Relaxed structures from a DFT study of the step Br* + H* → HBr (earlier: HBr dissociates at a bond to H) on bare Mo(110)

They can include metastable forms, forms that only their symmetry keeps from distorting, and reference structures, such as a clean host or a free molecule. Many lattices were held, and may come from another functional. Learned potentials proposed many of the starting structures, and made any amorphous part.

A slab (1 Br, 1 H and 64 Mo atoms), relaxed in r2SCAN+rVV10 with the first 32 atoms held:
66
Lattice="10.8912 0 0 -3.6304 10.2683 0 0 0 19" pbc="T T F"
Mo 0.908 1.284 4.75
Mo 3.63 1.284 4.75
Mo 6.353 1.284 4.75
Mo 9.076 1.284 4.75
Mo 0 3.851 4.75
Mo 2.723 3.851 4.75
Mo 5.446 3.851 4.75
Mo 8.168 3.851 4.75
Mo -0.908 6.418 4.75
Mo 1.815 6.418 4.75
Mo 4.538 6.418 4.75
Mo 7.261 6.418 4.75
Mo -1.815 8.985 4.75
Mo 0.908 8.985 4.75
Mo 3.63 8.985 4.75
Mo 6.353 8.985 4.75
Mo 0 0 6.973
Mo 2.723 0 6.973
Mo 5.446 0 6.973
Mo 8.168 0 6.973
Mo -0.908 2.567 6.973
Mo 1.815 2.567 6.973
Mo 4.538 2.567 6.973
Mo 7.261 2.567 6.973
Mo -1.815 5.134 6.973
Mo 0.908 5.134 6.973
Mo 3.63 5.134 6.973
Mo 6.353 5.134 6.973
Mo -2.723 7.701 6.973
Mo 0 7.701 6.973
Mo 2.723 7.701 6.973
Mo 5.446 7.701 6.973
Mo 0.899 1.285 9.212
Mo 3.631 1.287 9.208
Mo 6.357 1.285 9.187
Mo 9.084 1.28 9.216
Mo 0.002 3.844 9.215
Mo 5.447 3.849 9.203
Mo 8.171 3.846 9.192
Mo 2.737 3.861 9.189
Mo -0.912 6.416 9.192
Mo 1.811 6.42 9.206
Mo 4.536 6.424 9.206
Mo 7.26 6.417 9.202
Mo -1.819 8.986 9.204
Mo 0.908 8.986 9.195
Mo 3.631 8.987 9.208
Mo 6.351 8.964 9.187
Mo 5.441 0.008 11.332
Mo 4.553 2.544 11.334
Mo 7.262 2.559 11.326
Mo -1.811 5.131 11.33
Mo 3.612 5.144 11.34
Mo 6.363 5.123 11.313
Mo 0.874 5.167 11.311
Mo -2.729 7.722 11.326
Mo -0.011 7.706 11.333
Mo 2.723 7.683 11.328
Mo 5.439 7.69 11.319
Mo -0.833 10.219 11.327
Mo -3.595 10.252 11.345
Mo 4.522 10.263 11.307
Mo 1.821 2.564 11.375
Mo 9.912 2.624 11.376
H 3.269 3.462 12.448
Br 0.333 1.642 13.45

A slab (1 Br, 1 H and 64 Mo atoms), relaxed in rev-vdW-DF2 with the first 32 atoms held:
66
Lattice="10.8912 0 0 -3.6304 10.2683 0 0 0 19" pbc="T T F"
Mo 0.908 1.284 4.75
Mo 3.63 1.284 4.75
Mo 6.353 1.284 4.75
Mo 9.076 1.284 4.75
Mo 0 3.851 4.75
Mo 2.723 3.851 4.75
Mo 5.446 3.851 4.75
Mo 8.168 3.851 4.75
Mo -0.908 6.418 4.75
Mo 1.815 6.418 4.75
Mo 4.538 6.418 4.75
Mo 7.261 6.418 4.75
Mo -1.815 8.985 4.75
Mo 0.908 8.985 4.75
Mo 3.63 8.985 4.75
Mo 6.353 8.985 4.75
Mo 0 0 6.973
Mo 2.723 0 6.973
Mo 5.446 0 6.973
Mo 8.168 0 6.973
Mo -0.908 2.567 6.973
Mo 1.815 2.567 6.973
Mo 4.538 2.567 6.973
Mo 7.261 2.567 6.973
Mo -1.815 5.134 6.973
Mo 0.908 5.134 6.973
Mo 3.63 5.134 6.973
Mo 6.353 5.134 6.973
Mo -2.723 7.701 6.973
Mo 0 7.701 6.973
Mo 2.723 7.701 6.973
Mo 5.446 7.701 6.973
Mo 0.898 1.286 9.205
Mo 3.631 1.288 9.202
Mo 6.357 1.284 9.183
Mo 9.085 1.28 9.212
Mo 0.004 3.843 9.21
Mo 5.447 3.848 9.198
Mo 8.171 3.847 9.186
Mo 2.737 3.86 9.184
Mo -0.912 6.417 9.188
Mo 1.812 6.419 9.2
Mo 4.536 6.424 9.2
Mo 7.259 6.417 9.197
Mo -1.82 8.986 9.199
Mo 0.909 8.984 9.19
Mo 3.631 8.987 9.202
Mo 6.352 8.965 9.183
Mo 5.443 0.005 11.327
Mo 4.56 2.541 11.326
Mo 7.26 2.56 11.323
Mo -1.814 5.135 11.324
Mo 3.611 5.145 11.334
Mo 6.362 5.124 11.306
Mo 0.878 5.166 11.304
Mo -2.728 7.72 11.321
Mo -0.009 7.705 11.328
Mo 2.722 7.685 11.323
Mo 5.439 7.691 11.314
Mo -0.835 10.22 11.314
Mo -3.592 10.254 11.338
Mo 4.522 10.261 11.3
Mo 1.819 2.562 11.368
Mo 9.904 2.628 11.365
H 3.274 3.458 12.45
Br 0.312 1.657 13.441

A slab (1 Br, 1 H and 64 Mo atoms), relaxed in PBEsol with the first 32 atoms held:
66
Lattice="10.8912 0 0 -3.6304 10.2683 0 0 0 19" pbc="T T F"
Mo 0.908 1.284 4.75
Mo 3.63 1.284 4.75
Mo 6.353 1.284 4.75
Mo 9.076 1.284 4.75
Mo 0 3.851 4.75
Mo 2.723 3.851 4.75
Mo 5.446 3.851 4.75
Mo 8.168 3.851 4.75
Mo -0.908 6.418 4.75
Mo 1.815 6.418 4.75
Mo 4.538 6.418 4.75
Mo 7.261 6.418 4.75
Mo -1.815 8.985 4.75
Mo 0.908 8.985 4.75
Mo 3.63 8.985 4.75
Mo 6.353 8.985 4.75
Mo 0 0 6.973
Mo 2.723 0 6.973
Mo 5.446 0 6.973
Mo 8.168 0 6.973
Mo -0.908 2.567 6.973
Mo 1.815 2.567 6.973
Mo 4.538 2.567 6.973
Mo 7.261 2.567 6.973
Mo -1.815 5.134 6.973
Mo 0.908 5.134 6.973
Mo 3.63 5.134 6.973
Mo 6.353 5.134 6.973
Mo -2.723 7.701 6.973
Mo 0 7.701 6.973
Mo 2.723 7.701 6.973
Mo 5.446 7.701 6.973
Mo 0.898 1.285 9.179
Mo 3.63 1.288 9.179
Mo 6.357 1.285 9.16
Mo 9.085 1.278 9.188
Mo 0.005 3.843 9.186
Mo 5.447 3.849 9.174
Mo 8.17 3.847 9.163
Mo 2.738 3.862 9.158
Mo -0.912 6.416 9.165
Mo 1.811 6.419 9.176
Mo 4.537 6.425 9.176
Mo 7.26 6.417 9.174
Mo -1.82 8.986 9.175
Mo 0.909 8.985 9.166
Mo 3.631 8.987 9.179
Mo 6.351 8.963 9.159
Mo 4.52 10.261 11.248
Mo 5.442 0.005 11.271
Mo 4.558 2.542 11.273
Mo 1.821 2.561 11.315
Mo 7.26 2.56 11.268
Mo 9.903 2.628 11.31
Mo -1.813 5.135 11.269
Mo 3.611 5.143 11.277
Mo 6.364 5.123 11.252
Mo 0.878 5.167 11.252
Mo -2.726 7.72 11.266
Mo -0.009 7.705 11.273
Mo 2.72 7.686 11.267
Mo 5.44 7.691 11.259
Mo -0.833 10.219 11.264
Mo -3.591 10.254 11.284
H 3.263 3.463 12.369
Br 0.317 1.658 13.337
